Relaxed surfaces of CuTi2S4 (Fd-3m)

Miller indices refer to the conventional cell with roughly a = 9.8 Å. A slab's termination, or an adsorbate's site, needn't be the most stable one. Unless it was free, the lattice is the bulk crystal's, which may come from another functional.

A (100) slab (12 Cu, 48 S and 24 Ti atoms), relaxed in PBEsol with the first 30 atoms held:
84
Lattice="6.9783 0 0 0 13.9566 0 0 0 29.5032" pbc="T T F"
Cu 3.489 1.745 12.284
Cu 3.489 8.723 12.284
S 0 3.547 13.477
Ti 1.745 5.234 13.518
Ti 5.234 5.234 13.518
S 0 6.921 13.477
S 0 10.525 13.477
Ti 1.745 12.212 13.518
Ti 5.234 12.212 13.518
S 0 13.899 13.477
S 3.489 3.547 13.559
S 3.489 6.921 13.559
S 3.489 10.525 13.559
S 3.489 13.899 13.559
Cu 0 1.745 14.752
Cu 0 8.723 14.752
S 1.802 5.234 15.945
S 5.176 5.234 15.945
S 1.802 12.212 15.945
S 5.176 12.212 15.945
Ti 3.489 0 15.985
S 1.802 1.745 16.026
S 5.176 1.745 16.026
Ti 3.489 3.489 15.985
Ti 3.489 6.978 15.985
S 1.802 8.723 16.026
S 5.176 8.723 16.026
Ti 3.489 10.467 15.985
Cu 0 5.234 17.219
Cu 0 12.212 17.219
S 3.489 3.408 8.322
S 3.489 7.057 8.332
S 3.489 0.213 8.484
S 0 0.302 8.479
S 0 10.166 8.482
S 3.489 10.252 8.486
S 0 3.427 8.642
S 0 7.04 8.641
Ti 1.821 1.853 8.898
Ti 5.158 1.853 8.898
Ti 1.82 8.614 8.901
Ti 5.158 8.614 8.901
Cu 0 12.213 9.073
Cu 3.489 5.229 9.612
Cu 3.489 12.211 9.56
S 1.732 12.213 11.017
S 5.246 12.213 11.017
Ti 0 3.635 11.073
S 1.756 5.232 11.066
S 5.223 5.232 11.066
Ti 0 6.828 11.073
Ti 0 10.54 11.101
Ti 0 13.888 11.1
S 1.629 1.769 11.155
S 5.35 1.769 11.155
S 1.627 8.699 11.158
S 5.351 8.699 11.158
S 0 0.133 18.34
S 0 3.358 18.332
Ti 1.888 1.748 18.422
Ti 5.09 1.748 18.422
S 3.489 3.498 18.445
S 3.489 6.98 18.448
S 0 7.085 18.365
Ti 1.842 8.714 18.418
Ti 5.136 8.714 18.418
S 0 10.359 18.356
S 3.489 10.493 18.457
S 3.489 13.954 18.453
Cu 3.489 5.237 19.894
Cu 3.489 12.223 19.937
Cu 3.489 9.286 20.454
Ti 0 0.06 20.596
Ti 0 3.467 20.585
Ti 0 6.8 20.626
Ti 0 10.674 20.61
S 1.654 1.761 20.868
S 5.324 1.761 20.868
S 1.484 8.755 21.001
S 5.494 8.755 21.001
S 1.604 5.197 21.085
S 5.374 5.197 21.085
S 1.6 12.284 21.119
S 5.378 12.284 21.119

A (100) slab (6 Cu, 24 S and 12 Ti atoms), relaxed in PBEsol with the first 14 atoms held:
42
Lattice="6.9783 0 0 0 6.9783 0 0 0 28.3102" pbc="T T F"
Cu 5.234 3.489 12.284
S 0.057 0 13.477
S 3.432 0 13.477
Ti 1.745 1.745 13.518
Ti 1.745 5.234 13.518
S 0.057 3.489 13.559
S 3.432 3.489 13.559
Cu 5.234 0 14.752
S 1.745 1.802 15.945
S 1.745 5.176 15.945
S 5.234 1.802 16.026
Ti 0 3.489 15.985
Ti 3.489 3.489 15.985
S 5.234 5.176 16.026
S 3.606 3.489 8.385
S 6.861 3.489 8.385
S 3.762 0 8.463
S 6.705 0 8.463
Ti 5.234 1.885 8.888
Ti 5.234 5.094 8.888
Cu 1.745 0 9.093
Cu 1.745 3.489 9.61
S 1.745 1.74 11.042
S 1.745 5.239 11.042
Ti 0.076 0 11.1
Ti 3.414 0 11.1
S 5.234 1.64 11.148
S 5.234 5.338 11.148
Cu 1.745 0 17.18
S 3.609 0 18.331
S 6.858 0 18.331
Ti 5.234 1.883 18.434
Ti 5.234 5.095 18.434
S 0.003 3.489 18.452
S 3.486 3.489 18.452
Cu 1.745 3.489 19.923
Ti 0.026 0 20.588
Ti 3.464 0 20.588
S 5.234 1.629 20.857
S 5.234 5.349 20.857
S 1.745 1.576 21.069
S 1.745 5.402 21.069

A (311) slab (8 Cu, 32 S and 16 Ti atoms), relaxed in PBEsol with the first 19 atoms held:
56
Lattice="6.9783 0 0 -3.4891 11.5722 0 0 0 26.6022" pbc="T T F"
Cu 5.234 0.526 11.478
S -1.745 9.959 11.789
S 0.057 4.191 11.887
S 3.432 4.191 11.887
S 1.745 9.925 11.862
Ti 1.745 5.786 12.594
S 1.745 1.647 13.326
S 0.057 7.381 13.301
S 3.432 7.381 13.301
S 5.234 1.613 13.399
Cu -1.745 11.046 13.71
Ti 0 3.156 14.082
Ti 3.489 3.156 14.082
Ti 1.745 8.942 14.082
Cu -1.745 6.838 14.454
S 1.745 4.699 14.764
S 5.234 4.665 14.838
S 0.057 10.503 14.862
S 3.432 10.503 14.862
S 5.311 0.861 7.135
S 3.977 6.508 7.072
S 1.767 0.619 7.464
Cu 1.489 10.614 8.257
Ti 3.578 1.896 8.381
Ti 0.06 2.034 8.417
Ti -2.097 7.907 8.489
Cu 2.683 5.741 8.648
S 5.271 3.573 8.676
S 1.873 3.619 8.839
S -0.159 9.256 8.753
S 3.36 9.562 8.962
Ti -1.726 10.935 9.577
S 0.126 1.013 10.437
S 1.744 6.815 10.381
S 3.379 0.981 10.454
S -1.78 6.859 10.501
Cu 5.229 4.627 10.617
Ti 0.05 8.373 11.12
Ti 1.749 2.712 11.206
Ti 3.424 8.409 11.164
Ti 5.154 0.569 15.592
S -0.049 2.061 16.266
S 3.493 2.139 16.35
S -1.778 8.029 16.305
S 1.809 7.959 16.367
Cu 1.931 5.729 16.793
Ti 5.263 3.655 16.857
Ti 3.395 9.668 16.933
Cu 1.728 0.988 16.972
Ti -0.016 9.441 17.265
S 0.16 4.826 17.839
S 1.693 11.025 17.805
S 3.818 5.244 17.983
Ti -1.261 6.545 18.008
S -1.84 10.751 18.136
S -0.208 8.135 19.209

A (310) slab (14 Cu, 56 S and 28 Ti atoms), relaxed in PBEsol:
98
Lattice="9.8688 0 0 0 15.6039 0 0 0 25.6741" pbc="T T F"
S 2.873 3.141 7.412
S 6.763 3.503 7.37
S 9.504 13.177 7.793
S 5.226 6.117 7.945
S 5.202 13.244 8.173
S 0.051 5.489 8.251
Ti 4.629 3.916 8.476
Ti 7.585 5.38 8.519
Cu 8.01 2.246 8.624
Ti 7.509 13.542 8.627
S 2.385 7.973 8.768
S 7.706 7.762 8.941
S 2.56 15.483 8.854
S 7.287 0.16 9.096
Ti 0.154 7.66 9.349
Ti 4.848 15.328 9.275
Cu 5.564 8.004 9.41
Cu 1.011 13.891 9.386
S 0.138 10.054 9.511
Ti 2.494 2.116 9.551
Cu 3.641 6.293 9.567
S 4.813 10.081 9.606
S 0.064 2.237 9.703
S 4.895 2.044 9.845
Ti 2.408 10.013 10.013
S 2.631 4.512 10.434
Ti 0.239 4.46 10.484
Ti 4.874 12.288 10.48
S 2.474 12.389 10.455
S 7.566 4.728 10.683
S 7.392 12.53 10.659
Cu 8.83 10.896 11.184
Cu 6.162 3.131 11.264
S 0.076 14.802 11.275
S 9.832 6.784 11.422
S 4.951 6.94 11.369
Ti 7.358 7.087 11.392
S 5.054 14.59 11.394
Ti 7.589 14.883 11.426
S 2.484 1.583 11.981
Ti 5.072 9.294 11.982
S 7.458 9.347 12.032
Ti 0.088 1.489 12.068
S 7.525 1.558 12.055
S 2.615 9.417 12.19
Cu 3.743 0 12.837
S 0.112 3.834 12.779
Ti 2.508 3.815 12.804
Cu 1.29 7.802 12.837
S 4.949 11.624 12.752
S 4.949 3.98 12.922
S 0.112 11.77 12.896
Ti 2.508 11.789 12.87
S 2.615 6.187 13.484
S 7.458 6.257 13.642
S 7.525 14.046 13.619
Ti 0.088 14.114 13.606
Ti 5.072 6.31 13.692
S 2.484 14.021 13.693
Ti 7.589 0.721 14.248
S 5.054 1.013 14.28
Ti 7.358 8.516 14.282
S 4.951 8.664 14.305
S 9.832 8.819 14.252
S 0.076 0.802 14.399
Cu 6.162 12.473 14.41
Cu 8.83 4.708 14.49
S 7.392 3.074 15.015
S 7.566 10.876 14.991
S 2.474 3.215 15.219
Ti 4.874 3.316 15.194
Ti 0.239 11.144 15.191
S 2.631 11.092 15.24
Ti 2.408 5.591 15.661
S 4.895 13.56 15.829
S 0.064 13.367 15.972
S 4.813 5.523 16.068
Cu 3.641 9.31 16.107
Ti 2.494 13.487 16.123
S 0.138 5.55 16.163
Cu 1.011 1.713 16.288
Cu 5.564 7.6 16.264
Ti 0.154 7.943 16.325
Ti 4.848 0.276 16.399
S 7.287 15.444 16.579
S 7.706 7.842 16.733
S 2.56 0.12 16.82
S 2.385 7.631 16.906
Ti 7.509 2.062 17.048
Cu 8.01 13.358 17.05
Ti 7.585 10.224 17.155
Ti 4.629 11.687 17.198
S 0.051 10.115 17.423
S 5.202 2.36 17.501
S 5.226 9.487 17.729
S 9.504 2.427 17.882
S 6.763 12.101 18.304
S 2.873 12.463 18.263

A (100) slab (12 Cu, 48 S and 24 Ti atoms), relaxed in PBEsol:
84
Lattice="6.9783 0 0 0 13.9566 0 0 0 29.5845" pbc="T T F"
S 0 3.669 7.102
S 0 6.756 7.103
S 3.489 3.582 7.478
S 3.489 6.839 7.455
Ti 1.741 5.212 7.78
Ti 5.238 5.212 7.78
Cu 0 2.37 8.821
Cu 0 8.097 8.791
S 1.868 12.222 9.692
S 5.11 12.222 9.692
S 1.774 1.622 9.902
S 5.204 1.622 9.902
Ti 3.489 3.233 9.924
Ti 3.489 7.227 9.892
S 1.782 8.851 9.85
S 5.196 8.851 9.85
S 1.927 5.23 10.028
S 5.051 5.23 10.028
Ti 3.489 10.59 10.124
Ti 3.489 13.853 10.154
Cu 0 12.224 10.909
Cu 0 5.225 11.082
S 3.489 3.379 12.31
S 0 7.042 12.337
S 3.489 7.098 12.274
Ti 1.664 8.744 12.343
Ti 5.314 8.744 12.343
S 0 10.48 12.343
S 3.489 0.059 12.424
Ti 1.677 1.729 12.398
Ti 5.302 1.729 12.398
S 0 3.423 12.357
S 3.489 10.407 12.391
S 0 13.951 12.366
Cu 3.489 5.251 13.489
Cu 3.489 12.198 13.654
S 1.674 8.723 14.723
S 5.305 8.723 14.723
Ti 0 0.022 14.782
S 1.697 1.744 14.79
S 5.281 1.744 14.79
Ti 0 3.489 14.792
S 1.697 5.234 14.795
S 5.281 5.234 14.795
Ti 0 6.956 14.802
Ti 0 10.467 14.792
S 1.674 12.211 14.862
S 5.305 12.211 14.862
Cu 3.489 8.737 15.93
Cu 3.489 1.727 16.096
S 0 3.555 17.227
Ti 1.677 5.25 17.186
Ti 5.302 5.25 17.186
S 3.489 6.92 17.16
S 0 6.984 17.219
S 0 10.455 17.242
S 3.489 10.528 17.194
Ti 1.664 12.191 17.242
Ti 5.314 12.191 17.242
S 0 13.893 17.247
S 3.489 3.599 17.275
S 3.489 13.837 17.31
Cu 0 1.753 18.503
Cu 0 8.711 18.676
Ti 3.489 7.082 19.43
Ti 3.489 10.345 19.461
S 1.927 1.748 19.556
S 5.051 1.748 19.556
Ti 3.489 3.745 19.66
S 1.774 5.356 19.683
S 5.204 5.356 19.683
S 1.782 12.084 19.734
S 5.196 12.084 19.734
Ti 3.489 13.708 19.693
S 1.868 8.712 19.893
S 5.11 8.712 19.893
Cu 0 4.608 20.763
Cu 0 12.838 20.794
Ti 1.741 1.766 21.804
Ti 5.238 1.766 21.804
S 3.489 0.139 22.129
S 3.489 3.397 22.106
S 0 0.222 22.481
S 0 3.31 22.483
